Relaxed surfaces of FeMn5N2 (Cmmm)

Miller indices refer to the conventional cell with roughly a = 4.0 Å, b = 11.6 Å, c = 4.0 Å. A slab's termination, or an adsorbate's site, needn't be the most stable one. Unless it was free, the lattice is the bulk crystal's, which may come from another functional.

A (010) slab with H added as an adsorbate (4 Fe, 1 H, 20 Mn and 8 N atoms, net moment 1.6 μB), relaxed in RPBE with the first 22 atoms held:
33
Lattice="3.8992 3.9406 0 -3.8992 3.9406 0 0 0 24.0191" pbc="T T F"
N -1.95 1.97 5.865
N 1.95 1.97 5.865
Mn 0 1.97 6.12
Mn -1.95 3.941 6.122
Mn 1.95 3.941 6.122
Mn 0 5.911 6.12
Mn -1.95 1.97 7.844
Mn 1.95 1.97 7.844
Fe 0 0 7.879
Fe 0 3.941 7.879
Mn -1.95 3.941 9.63
Mn 1.95 3.941 9.63
Mn 0 1.97 9.709
Mn 0 5.911 9.709
N -1.95 1.97 9.785
N 1.95 1.97 9.785
N -1.95 3.941 11.734
N 1.95 3.941 11.734
Mn 0 0 11.809
Mn 0 3.941 11.809
Mn -1.95 1.97 11.887
Mn 1.95 1.97 11.887
Fe 0 1.971 13.68
Mn -1.95 3.941 13.668
Mn 1.95 3.941 13.668
Fe 0 5.911 13.683
Mn 0 0.014 15.379
Mn -1.924 1.97 15.38
Mn 1.924 1.97 15.38
Mn 0 3.928 15.379
H 0 5.912 15.508
N -1.95 3.94 15.648
N 1.95 3.94 15.648

A (010) slab with N added as an adsorbate (4 Fe, 20 Mn and 9 N atoms, net moment 3.3 μB), relaxed in RPBE with the first 22 atoms held:
33
Lattice="3.8992 3.9406 0 -3.8992 3.9406 0 0 0 24.0191" pbc="T T F"
N -1.95 1.97 5.865
N 1.95 1.97 5.865
Mn 0 1.97 6.12
Mn -1.95 3.941 6.122
Mn 1.95 3.941 6.122
Mn 0 5.911 6.12
Mn -1.95 1.97 7.844
Mn 1.95 1.97 7.844
Fe 0 0 7.879
Fe 0 3.941 7.879
Mn -1.95 3.941 9.63
Mn 1.95 3.941 9.63
Mn 0 1.97 9.709
Mn 0 5.911 9.709
N -1.95 1.97 9.785
N 1.95 1.97 9.785
N -1.95 3.941 11.734
N 1.95 3.941 11.734
Mn 0 0 11.809
Mn 0 3.941 11.809
Mn -1.95 1.97 11.887
Mn 1.95 1.97 11.887
Fe 0 1.97 13.511
Mn -1.95 3.941 13.652
Mn 1.95 3.941 13.652
Fe 0 5.911 13.658
Mn 0 0.034 15.362
Mn -1.937 1.97 15.357
N 0 1.97 15.404
Mn 1.937 1.97 15.357
Mn 0 3.907 15.362
N -1.95 3.941 15.611
N 1.95 3.941 15.611

A (010) slab (4 Fe, 20 Mn and 8 N atoms), relaxed in RPBE with the first 22 atoms held:
32
Lattice="3.8992 3.9406 0 -3.8992 3.9406 0 0 0 24.0191" pbc="T T F"
N -1.95 1.97 5.865
N 1.95 1.97 5.865
Mn 0 1.97 6.12
Mn -1.95 3.941 6.122
Mn 1.95 3.941 6.122
Mn 0 5.911 6.12
Mn -1.95 1.97 7.844
Mn 1.95 1.97 7.844
Fe 0 0 7.879
Fe 0 3.941 7.879
Mn -1.95 3.941 9.63
Mn 1.95 3.941 9.63
Mn 0 1.97 9.709
Mn 0 5.911 9.709
N -1.95 1.97 9.785
N 1.95 1.97 9.785
N -1.95 3.941 11.734
N 1.95 3.941 11.734
Mn 0 0 11.809
Mn 0 3.941 11.809
Mn -1.95 1.97 11.887
Mn 1.95 1.97 11.887
Fe 0 1.97 13.634
Fe 0 5.911 13.639
Mn -1.95 3.941 13.672
Mn 1.95 3.941 13.672
Mn 0 0.001 15.397
Mn -1.95 1.97 15.392
Mn 1.95 1.97 15.392
Mn 0 3.939 15.397
N -1.95 3.941 15.653
N 1.95 3.941 15.653
